Relaxed structures from a DFT study of RuOF adsorbed on Ru(0001) precovered with 5.9 N per nm²

They can include metastable forms and reference structures, such as a clean host or a free molecule. Learned potentials proposed many of the starting structures, and made any amorphous part.

A slab (FN6ORu65), relaxed in rev-vdW-DF2 with the first 32 atoms held:
73
Lattice="10.8425 0 0 -5.4212 9.3898 0 0 0 22.5" pbc="T T F"
Ru 0 1.565 6
Ru 2.711 1.565 6
Ru 5.421 1.565 6
Ru 8.132 1.565 6
Ru -1.355 3.912 6
Ru 1.355 3.912 6
Ru 4.066 3.912 6
Ru 6.777 3.912 6
Ru -2.711 6.26 6
Ru 0 6.26 6
Ru 2.711 6.26 6
Ru 5.421 6.26 6
Ru -4.066 8.607 6
Ru -1.355 8.607 6
Ru 1.355 8.607 6
Ru 4.066 8.607 6
Ru 1.355 0.783 8.138
Ru 4.066 0.783 8.138
Ru 6.777 0.783 8.138
Ru 9.487 0.783 8.138
Ru 0 3.13 8.138
Ru 2.711 3.13 8.138
Ru 5.421 3.13 8.138
Ru 8.132 3.13 8.138
Ru -1.355 5.477 8.138
Ru 1.355 5.477 8.138
Ru 4.066 5.477 8.138
Ru 6.777 5.477 8.138
Ru -2.711 7.825 8.138
Ru 0 7.825 8.138
Ru 2.711 7.825 8.138
Ru 5.421 7.825 8.138
Ru 0.017 1.565 10.248
Ru 5.436 1.575 10.249
Ru 5.43 6.263 10.231
Ru 2.699 1.554 10.253
Ru 8.124 1.564 10.309
Ru -1.338 3.916 10.273
Ru 1.342 3.906 10.274
Ru 4.08 3.913 10.289
Ru 6.767 3.935 10.3
Ru -2.704 6.247 10.261
Ru -0.015 6.254 10.296
Ru 2.719 6.26 10.305
Ru -4.064 8.606 10.288
Ru -1.337 8.624 10.287
Ru 1.362 8.617 10.259
Ru 4.056 8.605 10.266
Ru 1.415 0.727 12.388
Ru 9.47 0.733 12.383
Ru 3.985 0.79 12.383
Ru 2.703 3.146 12.368
Ru 8.088 3.127 12.4
Ru 5.434 3.153 12.414
Ru -1.35 5.503 12.445
Ru 1.332 5.459 12.394
Ru 4.02 5.451 12.447
Ru -0.028 7.791 12.383
Ru 2.743 7.823 12.385
Ru -2.677 7.907 12.393
Ru 5.374 7.858 12.382
Ru 6.802 0.788 12.469
Ru 0.029 3.103 12.456
Ru 6.744 5.478 12.48
N 0.021 1.42 13.479
N 5.348 1.608 13.484
N -1.42 3.857 13.495
N 5.347 6.345 13.512
N -2.679 6.388 13.515
N 1.362 8.494 13.481
Ru 2.878 4.362 14.438
O 1.361 5.299 14.382
F 3.994 3.626 15.72

A slab (FN6ORu65), relaxed in rev-vdW-DF2 with the first 32 atoms held:
73
Lattice="10.8425 0 0 -5.4212 9.3898 0 0 0 22.5" pbc="T T F"
Ru 0 1.565 6
Ru 2.711 1.565 6
Ru 5.421 1.565 6
Ru 8.132 1.565 6
Ru -1.355 3.912 6
Ru 1.355 3.912 6
Ru 4.066 3.912 6
Ru 6.777 3.912 6
Ru -2.711 6.26 6
Ru 0 6.26 6
Ru 2.711 6.26 6
Ru 5.421 6.26 6
Ru -4.066 8.607 6
Ru -1.355 8.607 6
Ru 1.355 8.607 6
Ru 4.066 8.607 6
Ru 1.355 0.783 8.138
Ru 4.066 0.783 8.138
Ru 6.777 0.783 8.138
Ru 9.487 0.783 8.138
Ru 0 3.13 8.138
Ru 2.711 3.13 8.138
Ru 5.421 3.13 8.138
Ru 8.132 3.13 8.138
Ru -1.355 5.477 8.138
Ru 1.355 5.477 8.138
Ru 4.066 5.477 8.138
Ru 6.777 5.477 8.138
Ru -2.711 7.825 8.138
Ru 0 7.825 8.138
Ru 2.711 7.825 8.138
Ru 5.421 7.825 8.138
Ru 0.004 6.252 10.242
Ru 4.074 8.592 10.247
Ru -0.008 1.551 10.28
Ru 2.717 1.584 10.294
Ru 5.425 1.588 10.261
Ru 8.128 1.559 10.259
Ru -1.336 3.922 10.276
Ru 1.358 3.909 10.255
Ru 4.073 3.899 10.273
Ru 6.775 3.895 10.283
Ru 2.693 6.241 10.302
Ru -2.719 6.263 10.273
Ru 5.412 6.268 10.308
Ru -4.077 8.597 10.252
Ru -1.351 8.596 10.275
Ru 1.36 8.602 10.285
Ru 6.801 0.741 12.385
Ru 1.382 0.828 12.39
Ru 4.053 0.754 12.378
Ru 9.446 0.832 12.389
Ru -0.045 3.051 12.398
Ru 8.227 3.09 12.387
Ru 4.063 5.504 12.405
Ru 6.789 5.494 12.386
Ru -2.682 7.848 12.367
Ru 2.686 7.798 12.388
Ru -0.007 7.853 12.383
Ru 2.7 3.122 12.455
Ru 5.45 3.133 12.508
Ru -1.456 5.492 12.453
Ru 1.328 5.484 12.468
Ru 5.419 7.802 12.467
N 5.416 1.406 13.497
N 1.254 3.813 13.53
N -0.045 6.359 13.508
N 3.972 8.643 13.485
N -3.965 8.668 13.483
N 4.059 4.029 13.553
O -2.886 5.542 14.027
Ru 7.236 3.829 14.361
F 6.977 2.69 15.814

A slab (FN6ORu65, net moment 0.7 μB), relaxed in rev-vdW-DF2 with the first 32 atoms held:
73
Lattice="10.8425 0 0 -5.4212 9.3898 0 0 0 22.5" pbc="T T F"
Ru 0 1.565 6
Ru 2.711 1.565 6
Ru 5.421 1.565 6
Ru 8.132 1.565 6
Ru -1.355 3.912 6
Ru 1.355 3.912 6
Ru 4.066 3.912 6
Ru 6.777 3.912 6
Ru -2.711 6.26 6
Ru 0 6.26 6
Ru 2.711 6.26 6
Ru 5.421 6.26 6
Ru -4.066 8.607 6
Ru -1.355 8.607 6
Ru 1.355 8.607 6
Ru 4.066 8.607 6
Ru 1.355 0.783 8.138
Ru 4.066 0.783 8.138
Ru 6.777 0.783 8.138
Ru 9.487 0.783 8.138
Ru 0 3.13 8.138
Ru 2.711 3.13 8.138
Ru 5.421 3.13 8.138
Ru 8.132 3.13 8.138
Ru -1.355 5.477 8.138
Ru 1.355 5.477 8.138
Ru 4.066 5.477 8.138
Ru 6.777 5.477 8.138
Ru -2.711 7.825 8.138
Ru 0 7.825 8.138
Ru 2.711 7.825 8.138
Ru 5.421 7.825 8.138
Ru 2.709 1.563 10.219
Ru 0.011 1.569 10.275
Ru 5.407 1.574 10.28
Ru 8.128 1.565 10.309
Ru -1.358 3.916 10.251
Ru 1.359 3.901 10.297
Ru 4.066 3.901 10.281
Ru 6.779 3.912 10.252
Ru -2.71 6.245 10.252
Ru -0.008 6.261 10.297
Ru 2.707 6.275 10.283
Ru 5.433 6.269 10.272
Ru -4.065 8.609 10.285
Ru -1.358 8.613 10.285
Ru 1.368 8.6 10.256
Ru 4.058 8.594 10.254
Ru 4.047 5.462 12.348
Ru 1.332 0.781 12.386
Ru 4.08 0.779 12.389
Ru 6.732 0.819 12.389
Ru 9.526 0.817 12.387
Ru 0.024 3.096 12.385
Ru 5.404 3.103 12.396
Ru 1.352 5.479 12.392
Ru -0.051 7.825 12.375
Ru 5.458 7.811 12.379
Ru -2.716 7.856 12.382
Ru 8.137 3.079 12.47
Ru 2.711 3.176 12.46
Ru -1.329 5.503 12.468
Ru 6.72 5.502 12.473
Ru 2.713 7.809 12.465
N 2.708 1.516 13.472
N -1.237 3.843 13.521
N 6.68 3.831 13.528
N -2.72 6.382 13.519
N 1.253 8.647 13.469
N 4.17 8.648 13.477
O 1.425 5.473 14.39
Ru 3.051 4.742 14.451
F 4.271 4.167 15.722

A slab (FN6ORu65), relaxed in rev-vdW-DF2 with the first 32 atoms held:
73
Lattice="10.8425 0 0 -5.4212 9.3898 0 0 0 22.5" pbc="T T F"
Ru 0 1.565 6
Ru 2.711 1.565 6
Ru 5.421 1.565 6
Ru 8.132 1.565 6
Ru -1.355 3.912 6
Ru 1.355 3.912 6
Ru 4.066 3.912 6
Ru 6.777 3.912 6
Ru -2.711 6.26 6
Ru 0 6.26 6
Ru 2.711 6.26 6
Ru 5.421 6.26 6
Ru -4.066 8.607 6
Ru -1.355 8.607 6
Ru 1.355 8.607 6
Ru 4.066 8.607 6
Ru 1.355 0.783 8.138
Ru 4.066 0.783 8.138
Ru 6.777 0.783 8.138
Ru 9.487 0.783 8.138
Ru 0 3.13 8.138
Ru 2.711 3.13 8.138
Ru 5.421 3.13 8.138
Ru 8.132 3.13 8.138
Ru -1.355 5.477 8.138
Ru 1.355 5.477 8.138
Ru 4.066 5.477 8.138
Ru 6.777 5.477 8.138
Ru -2.711 7.825 8.138
Ru 0 7.825 8.138
Ru 2.711 7.825 8.138
Ru 5.421 7.825 8.138
Ru -0.007 1.567 10.228
Ru 5.428 1.561 10.243
Ru 1.341 8.606 10.245
Ru 2.701 1.564 10.281
Ru 8.137 1.566 10.287
Ru -1.342 3.906 10.302
Ru 1.36 3.905 10.258
Ru 4.077 3.912 10.29
Ru 6.782 3.922 10.254
Ru -2.725 6.244 10.3
Ru 0.003 6.27 10.26
Ru 2.686 6.257 10.303
Ru 5.433 6.251 10.254
Ru -4.065 8.605 10.294
Ru -1.348 8.603 10.287
Ru 4.075 8.607 10.281
Ru 4.037 0.818 12.371
Ru 6.772 0.817 12.369
Ru 9.46 0.753 12.381
Ru 5.388 3.048 12.393
Ru 2.805 3.12 12.411
Ru 8.165 3.104 12.39
Ru -1.391 5.45 12.385
Ru 4.016 5.493 12.391
Ru -2.703 7.812 12.397
Ru -0.012 7.848 12.448
Ru 2.748 7.831 12.385
Ru 5.406 7.852 12.379
Ru 1.379 0.714 12.467
Ru -0.001 3.102 12.463
Ru 1.362 5.467 12.456
Ru 6.79 5.469 12.466
N -0.074 1.468 13.511
N 6.789 3.785 13.478
N 1.495 3.875 13.521
N -0.109 6.236 13.506
N 5.335 6.316 13.485
N 1.447 8.675 13.476
Ru 2.884 0.305 14.444
O -2.719 7.921 14.387
F 3.041 1.633 15.726
